Relaxed crystal structures

NbCl4 (C2/m), relaxed in r2SCAN+D4:
{"group": "C2/m", "cell": {"a": 12.373, "b": 6.818, "c": 8.258, "beta": 134.03}, "sites": [["Nb", "4g", 0, 0.2194, 0], ["Cl", "4i", 0.2136, 0, 0.2481], ["Cl", "4i", 0.1864, 0.5, 0.2163], ["Cl", "8j", 0.9713, 0.2447, 0.247]]}

GaNbCl7 (Immm), relaxed in r2SCAN+D4:
{"group": "Immm", "cell": {"a": 7.893, "b": 8.224, "c": 15.703}, "sites": [["Ga", "4i", 0, 0, 0.3164], ["Nb", "4i", 0, 0, 0.0946], ["Cl", "4e", 0.2412, 0, 0], ["Cl", "8l", 0, 0.2216, 0.3857], ["Cl", "8l", 0, 0.2784, 0.1096], ["Cl", "8m", 0.2124, 0, 0.219]]}

ZrNbO2Cl4 (P-1), relaxed in r2SCAN+D4:
{"group": "P-1", "cell": {"a": 7.726, "b": 8.056, "c": 6.785, "alpha": 95.28, "beta": 106.67, "gamma": 118.64}, "sites": [["Nb", "2i", 0.1029, 0.2066, 0], ["Zr", "2i", 0.3651, 0.7301, -0.0016], ["O", "2i", 0.3617, 0.2437, -0.0063], ["O", "2i", 0.8787, 0.2428, -0.0036], ["Cl", "2i", 0.1192, 0.0786, 0.3093], ["Cl", "2i", 0.3468, 0.5536, 0.2823], ["Cl", "2i", 0.1335, 0.4137, 0.7151], ["Cl", "2i", 0.6043, 0.071, 0.2799]]}

GaNbOCl5 (P-1), relaxed in r2SCAN+D4:
{"group": "P-1", "cell": {"a": 6.574, "b": 6.826, "c": 10.247, "alpha": 77.59, "beta": 78.61, "gamma": 82.32}, "sites": [["Nb", "2i", 0.2161, 0.008, 0.0146], ["Ga", "2i", 0.3163, 0.1153, 0.3156], ["O", "2i", 0.1849, 0.0883, 0.1711], ["Cl", "2i", 0.6587, 0.136, 0.2083], ["Cl", "2i", 0.2078, 0.3975, 0.3694], ["Cl", "2i", 0.2994, 0.8398, 0.4576], ["Cl", "2i", 0.992, 0.2774, 0.9039], ["Cl", "2i", 0.4902, 0.2436, 0.9096]]}

GaNbOCl5 (P-1), relaxed in r2SCAN:
{"group": "P-1", "cell": {"a": 6.599, "b": 7.136, "c": 10.39, "alpha": 78.6, "beta": 79.42, "gamma": 83.83}, "sites": [["Nb", "2i", 0.2166, 0.0079, 0.0136], ["Ga", "2i", 0.3228, 0.1167, 0.3099], ["O", "2i", 0.1905, 0.0881, 0.1667], ["Cl", "2i", 0.6645, 0.1295, 0.2078], ["Cl", "2i", 0.2249, 0.3897, 0.3588], ["Cl", "2i", 0.2931, 0.8566, 0.4492], ["Cl", "2i", 0.9971, 0.2625, 0.905], ["Cl", "2i", 0.4959, 0.2302, 0.9121]]}

Nb2OCl7 (P-1), relaxed in r2SCAN+D4:
{"group": "P-1", "cell": {"a": 5.912, "b": 7.107, "c": 12.456, "alpha": 105.87, "beta": 90, "gamma": 89.89}, "sites": [["Nb", "2i", -0.0003, 0.9459, 0.1076], ["Nb", "2i", 0.0394, 0.7501, 0.3661], ["O", "2i", 0.2094, 0.5622, 0.3039], ["Cl", "2i", 0.2557, 0.165, 0.0497], ["Cl", "2i", 0.2331, 0.6768, 0.0454], ["Cl", "2i", 0.7633, 0.197, 0.1975], ["Cl", "2i", 0.2184, 0.0114, 0.2885], ["Cl", "2i", 0.7745, 0.7384, 0.2064], ["Cl", "2i", 0.7568, 0.6051, 0.4413], ["Cl", "2i", 0.2428, 0.8932, 0.5305]]}

Nb2OCl7 (Cm), relaxed in r2SCAN+D4:
{"group": "Cm", "cell": {"a": 11.51, "b": 12.037, "c": 8.028, "beta": 109.99}, "sites": [["Nb", "2a", 0, 0, 0], ["Nb", "2a", 0.0065, 0, 0.5048], ["Nb", "2a", 0.3644, 0, 0.1477], ["Nb", "2a", 0.6422, 0, 0.2899], ["O", "2a", 0.002, 0, 0.2197], ["O", "2a", 0.0038, 0, 0.7214], ["Cl", "2a", 0.3483, 0, 0.4248], ["Cl", "2a", 0.3547, 0, 0.8574], ["Cl", "2a", 0.653, 0, 0.5806], ["Cl", "2a", 0.658, 0, 0.0125], ["Cl", "4b", 0.0033, 0.342, 0.219], ["Cl", "4b", 0.1329, 0.1512, 0.5356], ["Cl", "4b", 0.1819, 0.1333, 0.0544], ["Cl", "4b", 0.3245, 0.3664, 0.3814], ["Cl", "4b", 0.3749, 0.3488, 0.8975]]}

Nb2OCl7 (Fmm2), relaxed in r2SCAN+rVV10:
{"group": "Fmm2", "cell": {"a": 21.618, "b": 13.69, "c": 7.947}, "sites": [["Nb", "8d", 0.0693, 0, 0], ["Nb", "8d", 0.251, 0, 0.0313], ["O", "8d", 0.2507, 0, 0.2527], ["Cl", "8d", 0.0758, 0, 0.2883], ["Cl", "8d", 0.0757, 0, 0.7116], ["Cl", "8c", 0, 0.1408, 0.0001], ["Cl", "16e", 0.1595, 0.1167, 0.9995], ["Cl", "16e", 0.3122, 0.1349, 0.9963]]}
